Relaxed structures from a DFT study of SiCl4 adsorbed on AlN(10-10), with one NH2 on each top Al and one H on each top N

They can include metastable forms and reference structures, such as a clean host or a free molecule. Learned potentials proposed many of the starting structures, and made any amorphous part.

A slab (Al48Cl4H36N60Si), relaxed in r2SCAN+rVV10 with the first 72 atoms held:
149
Lattice="10.556 0 0 -4.6852 8.7729 0 0 0 35" pbc="T T F"
H 1.182 0.505 5
H 3.92 1.971 5
H 6.657 3.428 5
H -1.161 4.895 5
H 1.577 6.352 5
H 4.315 7.818 5
H 2.739 0.37 5.476
H 5.476 1.83 5.475
H 8.215 3.294 5.476
H 0.396 4.754 5.475
H 3.135 6.218 5.476
H 5.872 7.679 5.476
N 1.778 0.233 5.77
N 4.515 1.695 5.77
N 7.253 3.156 5.771
N -0.566 4.62 5.77
N 2.173 6.081 5.771
N 4.91 7.544 5.77
H 8.093 1.277 6.665
H 0.274 2.738 6.665
H 3.012 4.201 6.665
H 5.75 5.662 6.665
H -2.068 7.125 6.665
H 0.67 8.586 6.665
Al 1.391 0.721 7.49
Al 4.128 2.183 7.49
Al 6.866 3.645 7.49
Al -0.952 5.107 7.49
Al 1.786 6.569 7.49
Al 4.524 8.031 7.49
N 8.298 0.921 7.607
N 0.48 2.384 7.607
N 3.218 3.846 7.607
N 5.955 5.308 7.607
N -1.863 6.77 7.607
N 0.875 8.232 7.607
N 3.023 0.95 8.423
N 5.761 2.412 8.423
N -2.057 3.875 8.423
N 0.681 5.337 8.423
N 3.418 6.799 8.423
N -4.4 8.261 8.423
Al 6.633 0.752 8.457
Al 9.371 2.214 8.457
Al 1.553 3.676 8.457
Al 4.29 5.138 8.457
Al 7.028 6.6 8.457
Al -0.79 8.062 8.457
Al 0.003 0.001 10.213
N 6.924 0.212 10.232
Al 2.741 1.463 10.213
N -0.894 1.674 10.232
Al 5.479 2.925 10.213
N 1.843 3.136 10.232
Al -2.339 4.387 10.213
N 4.581 4.598 10.232
Al 0.398 5.849 10.213
N -3.237 6.06 10.232
Al 3.136 7.311 10.213
N -0.499 7.522 10.232
Al 5.278 0.001 11.131
N 1.648 0.213 11.116
Al 8.016 1.463 11.131
N 4.386 1.676 11.116
Al 0.198 2.925 11.131
N 7.124 3.138 11.116
Al 2.936 4.387 11.131
N -0.695 4.6 11.116
Al 5.673 5.849 11.131
N 2.043 6.062 11.116
Al -2.145 7.311 11.131
N 4.781 7.524 11.116
Al 1.369 0.732 12.905
N 8.295 0.945 12.92
Al 4.108 2.195 12.905
N 0.477 2.407 12.92
Al 6.846 3.657 12.906
N 3.215 3.869 12.92
Al -0.973 5.118 12.907
N 5.952 5.331 12.92
Al 1.764 6.58 12.906
N -1.865 6.793 12.92
Al 4.502 8.042 12.905
N 0.872 8.255 12.919
Al 6.65 0.732 13.822
N 3.016 0.943 13.802
Al -1.169 2.195 13.823
N 5.754 2.406 13.804
Al 1.57 3.657 13.822
N -2.065 3.868 13.807
Al 4.308 5.119 13.823
N 0.672 5.33 13.807
Al -3.511 6.58 13.822
N 3.409 6.791 13.805
Al -0.772 8.042 13.821
N -4.408 8.253 13.803
Al 10.54 0.022 15.576
N 6.932 0.219 15.611
Al 2.724 1.485 15.575
N -0.888 1.683 15.612
Al 5.462 2.946 15.579
N 1.852 3.145 15.611
Al 8.201 4.407 15.584
N 4.59 4.607 15.612
Al 0.382 5.869 15.583
N -3.228 6.067 15.612
Al 3.119 7.332 15.58
N -0.49 7.529 15.611
N 1.65 0.193 16.42
N 4.388 1.653 16.423
N 7.127 3.114 16.432
N -0.69 4.576 16.438
N 2.047 6.038 16.433
N 4.784 7.503 16.425
Al 8.036 1.45 16.546
Al 0.222 2.911 16.545
Al 2.958 4.375 16.546
Al 5.694 5.842 16.544
Al -2.126 7.304 16.538
Al 0.612 8.767 16.542
H 1.442 0.547 17.362
H 4.181 2.015 17.364
H 6.919 3.472 17.374
H -0.893 4.93 17.382
H 1.84 6.392 17.375
H 4.579 7.863 17.366
N 8.429 0.949 18.261
N 0.621 2.399 18.255
N 3.363 3.873 18.258
N 6.081 5.358 18.265
N -1.749 6.833 18.266
N 0.997 8.289 18.263
H 1.586 2.53 18.541
H 9.384 1.106 18.568
H 4.322 4.025 18.553
H 7.041 5.504 18.559
H -0.791 7.001 18.556
H 1.962 8.391 18.557
H 7.817 1.173 19.034
H 0.037 2.679 19.032
H 2.762 4.083 19.042
H 5.485 5.627 19.036
H -2.351 7.141 19.018
H 0.411 8.568 19.04
Cl 8.527 3.784 20.427
Cl 0.81 5.492 20.454
Si -0.873 5.061 21.487
Cl -1.9 6.766 21.861
Cl -0.373 4.192 23.245
